Relaxed structures: GaP/Al0.5Ga0.5As0.125P0.875 on GaP(001)

Each layer is strained to the substrate's lattice, and an alloy is one quasirandom cell.

A superlattice of the two layers (Al14As3Ga34P45), relaxed in r2SCAN:
96
Lattice="7.6863 0 0 0 7.6863 0 0 0 32.8464" pbc="T T T"
Ga 3.853 3.85 0.689
Ga 7.677 3.845 0.68
Ga 0.001 7.684 0.667
Ga 3.843 7.68 0.674
P 1.92 3.846 2.033
P 1.92 7.684 2.031
P 5.767 7.683 2.032
P 5.767 3.847 2.051
Ga 1.921 1.922 3.39
Ga 5.766 1.918 3.396
Ga 1.92 5.765 3.394
Ga 5.767 5.769 3.402
P 0.002 1.92 4.753
P 3.842 1.92 4.752
P 0.002 5.766 4.758
P 3.842 5.766 4.754
Ga 0.001 0.001 6.115
Ga 3.842 0.001 6.113
Ga 0 3.842 6.113
Ga 3.843 3.843 6.112
P 1.922 0.001 7.473
P 5.764 0.001 7.473
P 1.922 3.843 7.473
P 5.764 3.843 7.473
Ga 1.921 1.921 8.832
Ga 5.764 1.921 8.833
Ga 1.921 5.766 8.831
Ga 5.765 5.765 8.833
P 0.001 1.92 10.191
P 3.842 1.92 10.192
P 0.001 5.766 10.192
P 3.842 5.766 10.19
Ga 0.004 3.843 11.548
Ga 3.839 3.843 11.546
Ga 0 0 11.554
Ga 3.842 0 11.553
P 1.921 0 12.915
P 5.764 0 12.913
P 1.923 3.843 12.913
P 5.763 3.842 12.894
Ga 1.923 1.921 14.274
Ga 5.763 1.931 14.261
Ga 1.92 5.765 14.276
Ga 5.765 5.755 14.26
P 3.85 1.931 15.636
P 7.679 1.931 15.633
P 3.851 5.752 15.632
P 7.677 5.753 15.631
Al 3.845 3.844 17.021
Al 7.684 3.844 17.016
Ga 3.881 7.682 16.974
Al 7.64 7.683 16.972
As 1.915 0.004 18.383
P 1.919 3.844 18.388
P 5.767 3.844 18.391
P 5.764 7.684 18.387
Al 5.767 1.92 19.758
Al 1.919 1.962 19.797
Ga 1.923 5.729 19.798
Al 5.765 5.765 19.762
P 3.851 1.927 21.131
P 7.677 1.925 21.149
P 3.85 5.758 21.146
P 7.679 5.759 21.149
Ga 3.841 0.007 22.497
Ga 3.848 3.835 22.508
Al 7.682 3.843 22.52
Ga 0.001 7.683 22.515
P 1.931 0.008 23.873
P 5.755 0.007 23.871
P 1.93 3.835 23.874
P 5.757 3.834 23.872
Al 5.76 1.926 25.249
Ga 1.966 5.767 25.22
Ga 5.724 5.76 25.211
Ga 1.929 1.92 25.257
P 3.85 1.929 26.627
P 7.681 1.932 26.62
P 3.85 5.756 26.623
As 7.682 5.757 26.626
Al 7.644 0.044 28.011
Al 3.843 3.842 28.013
Ga 3.878 7.684 27.975
Al 0.002 3.801 28.05
As 1.926 0.012 29.408
P 5.754 0.008 29.403
P 1.932 3.836 29.405
P 5.755 3.835 29.401
Al 5.753 1.924 30.783
Al 1.935 1.967 30.827
Ga 1.925 5.726 30.809
Al 5.764 5.763 30.764
P 3.855 1.93 32.176
P 7.677 1.928 32.154
P 3.855 5.757 32.154
P 7.677 5.758 32.15
